Relaxed crystal structures

Sr2YRuO6 (P21/c), relaxed in r2SCAN:
{"group": "P2_1/c", "cell": {"a": 5.767, "b": 5.808, "c": 9.97, "beta": 124.98}, "sites": [["Sr", "4e", 0.2584, 0.0339, 0.7507], ["Y", "2a", 0, 0, 0], ["Ru", "2d", 0.5, 0, 0.5], ["O", "4e", 0.1944, 0.0176, 0.2667], ["O", "4e", 0.2694, 0.6998, 0.0375], ["O", "4e", 0.3425, 0.2302, 0.0394]]}

RbRuO3 (R-3), relaxed in r2SCAN:
{"group": "R-3", "cell": {"a": 5.363, "c": 18.929}, "sites": [["Rb", "6c", 0, 0, 0.1386], ["Ru", "6c", 0, 0, 0.3344], ["O", "18f", 0.3988, 0.0026, 0.0562]]}

KRuO3 (R-3), relaxed in r2SCAN:
{"group": "R-3", "cell": {"a": 5.352, "c": 17.531}, "sites": [["K", "6c", 0, 0, 0.1387], ["Ru", "6c", 0, 0, 0.3346], ["O", "18f", 0.4069, 0.0028, 0.0608]]}

KSrRuO4 (Cmcm), relaxed in r2SCAN:
{"group": "Cmcm", "cell": {"a": 5.491, "b": 12.848, "c": 5.481}, "sites": [["K", "4c", 0, 0.5966, 0.25], ["Sr", "4c", 0, 0.8967, 0.25], ["Ru", "4c", 0, 0.2489, 0.25], ["O", "8d", 0.25, 0.25, 0], ["O", "4c", 0, 0.3964, 0.25], ["O", "4c", 0, 0.0928, 0.25]]}

RaRu2O6 (P-31m), relaxed in r2SCAN:
{"group": "P-31m", "cell": {"a": 5.262, "c": 5.813}, "sites": [["Ra", "1a", 0, 0, 0], ["Ru", "2d", "1/3", "2/3", 0.5], ["O", "6k", 0.3873, 0, 0.3176]]}
